Relaxed structures: MgCu2SnS4

The amount of Ag in MgCu2SnS4 was varied, by putting it in place of one Cu atom in cells of 32 and 16 atoms. In each cell the atoms and the lattice relaxed.

MgCu2SnS4 (I-42m), relaxed in HSE06 (our DFT code):
{"group": "I-42m", "cell": {"a": 5.55, "c": 10.859}, "sites": [["Cu", "4d", 0, 0.5, 0.25], ["Mg", "2a", 0, 0, 0], ["S", "8i", 0.2466, 0.2466, 0.3671], ["Sn", "2b", 0, 0, 0.5]]}

MgCu2SnS4 (I-42m), relaxed in BEEF-vdW (VASP):
{"group": "I-42m", "cell": {"a": 5.596, "c": 11.008}, "sites": [["Cu", "4d", 0, 0.5, 0.25], ["Mg", "2a", 0, 0, 0], ["S", "8i", 0.2495, 0.2495, 0.3657], ["Sn", "2b", 0, 0, 0.5]]}

Ag substituting for Cu in MgCu2SnS4 (I-42m), 12.5% Ag, relaxed in HSE06 (our DFT code):
{"group": "I-4", "cell": {"a": 7.885, "c": 21.903}, "sites": [["Ag", "2b", 0, 0, 0.5], ["Cu", "2a", 0, 0, 0], ["Cu", "2c", 0, 0.5, 0.25], ["Cu", "2d", 0, 0.5, 0.75], ["Cu", "4e", 0, 0, 0.2525], ["Cu", "4f", 0, 0.5, 0.0029], ["Mg", "8g", 0.2473, 0.7511, 0.127], ["S", "8g", 0.0026, 0.2667, 0.5636], ["S", "8g", 0.0027, 0.7531, 0.8063], ["S", "8g", 0.0038, 0.2486, 0.0594], ["S", "8g", 0.0054, 0.7484, 0.309], ["Sn", "8g", 0.2458, 0.7519, 0.8734]]}

Ag substituting for Cu in MgCu2SnS4 (I-42m), 12.5% Ag, relaxed in PBEsol (our DFT code):
{"group": "I-4", "cell": {"a": 7.81, "c": 21.584}, "sites": [["Ag", "2b", 0, 0, 0.5], ["Cu", "2a", 0, 0, 0], ["Cu", "2c", 0, 0.5, 0.25], ["Cu", "2d", 0, 0.5, 0.75], ["Cu", "4e", 0, 0, 0.2523], ["Cu", "4f", 0, 0.5, 0.0032], ["Mg", "8g", 0.2466, 0.7511, 0.1271], ["S", "8g", 0.0003, 0.732, 0.5609], ["S", "8g", 0.001, 0.7527, 0.8037], ["S", "8g", 0.0016, 0.2486, 0.0564], ["S", "8g", 0.0033, 0.7485, 0.3062], ["Sn", "8g", 0.2461, 0.7516, 0.8737]]}

Ag substituting for Cu in MgCu2SnS4 (I-42m), 12.5% Ag, relaxed in r2SCAN (our DFT code):
{"group": "I-4", "cell": {"a": 7.853, "c": 21.774}, "sites": [["Ag", "2b", 0, 0, 0.5], ["Cu", "2a", 0, 0, 0], ["Cu", "2c", 0, 0.5, 0.25], ["Cu", "2d", 0, 0.5, 0.75], ["Cu", "4e", 0, 0, 0.2525], ["Cu", "4f", 0, 0.5, 0.003], ["Mg", "8g", 0.2468, 0.7514, 0.1272], ["S", "8g", 0.0006, 0.2685, 0.5625], ["S", "8g", 0.0015, 0.7531, 0.8048], ["S", "8g", 0.0021, 0.2487, 0.0578], ["S", "8g", 0.0036, 0.7484, 0.3075], ["Sn", "8g", 0.2459, 0.752, 0.8735]]}

Ag substituting for Cu in MgCu2SnS4 (I-42m), 12.5% Ag, relaxed in BEEF-vdW (VASP):
{"group": "I-4", "cell": {"a": 7.955, "c": 22.179}, "sites": [["Ag", "2b", 0, 0, 0.5], ["Cu", "2a", 0, 0, 0], ["Cu", "2c", 0, 0.5, 0.25], ["Cu", "2d", 0, 0.5, 0.75], ["Cu", "4e", 0, 0, 0.2522], ["Cu", "4f", 0, 0.5, 0.003], ["Mg", "8g", 0.2468, 0.7513, 0.1271], ["S", "8g", 0.0005, 0.7317, 0.5633], ["S", "8g", 0.0005, 0.753, 0.8057], ["S", "8g", 0.0011, 0.2487, 0.0587], ["S", "8g", 0.0025, 0.7485, 0.3082], ["Sn", "8g", 0.2462, 0.7516, 0.8735]]}

Ag substituting for Cu in MgCu2SnS4 (I-42m), 25% Ag, relaxed in HSE06 (our DFT code):
16
Lattice="2.7988 2.7984 5.5214 -2.7988 -2.7984 5.5214 5.6022 -5.6015 0" pbc="T T T"
Cu 5.601 -2.802 2.829
Ag 2.8 -0.001 2.766
S 4.222 -4.221 4.041
S 1.281 -1.47 4.157
Sn 0.046 -5.606 5.522
Sn 5.558 -5.594 5.522
Mg 2.833 -2.801 5.518
Mg 8.369 -2.803 5.518
S 4.106 -6.898 6.922
S 1.498 -4.303 6.922
S 6.959 -4.236 6.968
S 4.243 -1.368 6.968
Cu 2.8 -0.001 8.219
Cu 5.601 -2.802 8.271
S 4.182 -4.181 9.563
S 1.52 -1.331 9.679

Ag substituting for Cu in MgCu2SnS4 (I-42m), 25% Ag, relaxed in PBEsol (our DFT code):
16
Lattice="2.7763 2.7745 5.4272 -2.7763 -2.7745 5.4272 5.5574 -5.5538 0" pbc="T T T"
Ag 2.778 -0.001 2.727
Cu 5.556 -2.778 2.783
S 4.177 -4.179 3.911
S 1.277 -1.482 4.027
Sn 0.042 -5.552 5.428
Sn 5.518 -5.553 5.428
Mg 2.819 -2.775 5.423
Mg 8.294 -2.781 5.423
S 4.057 -6.85 6.857
S 1.503 -4.256 6.857
S 6.913 -4.189 6.916
S 4.199 -1.367 6.916
Cu 5.556 -2.778 8.131
Cu 2.778 -0.001 8.07
S 4.159 -4.151 9.338
S 1.501 -1.294 9.455

Ag substituting for Cu in MgCu2SnS4 (I-42m), 25% Ag, relaxed in r2SCAN (our DFT code):
16
Lattice="2.7902 2.7901 5.4821 -2.7902 -2.7901 5.4821 5.586 -5.5858 0" pbc="T T T"
Ag 2.792 -0.001 2.747
Cu 5.585 -2.794 2.811
S 4.203 -4.203 3.977
S 1.278 -1.488 4.103
Sn 0.043 -5.589 5.482
Sn 5.546 -5.58 5.482
Mg 2.83 -2.796 5.479
Mg 8.34 -2.793 5.479
S 4.077 -6.877 6.895
S 1.511 -4.292 6.895
S 6.949 -4.215 6.956
S 4.221 -1.374 6.956
Cu 5.585 -2.794 8.214
Cu 2.792 -0.001 8.156
S 4.176 -4.176 9.46
S 1.515 -1.305 9.585

Ag substituting for Cu in MgCu2SnS4 (I-42m), 25% Ag, relaxed in BEEF-vdW (VASP):
16
Lattice="2.8239 2.8254 5.592 -2.8239 -2.8254 5.592 5.6547 -5.6577 0" pbc="T T T"
Ag 2.826 -0.002 2.796
Cu 5.653 -2.831 2.87
S 4.249 -4.249 4.078
S 1.302 -1.51 4.202
Sn 0.038 -5.664 5.592
Sn 5.62 -5.648 5.592
Mg 2.853 -2.839 5.59
Mg 8.453 -2.822 5.59
S 4.128 -6.963 7.017
S 1.53 -4.349 7.017
S 7.046 -4.257 7.076
S 4.26 -1.404 7.076
Cu 2.826 -0.002 8.321
Cu 5.653 -2.831 8.379
S 4.233 -4.237 9.67
S 1.525 -1.319 9.794
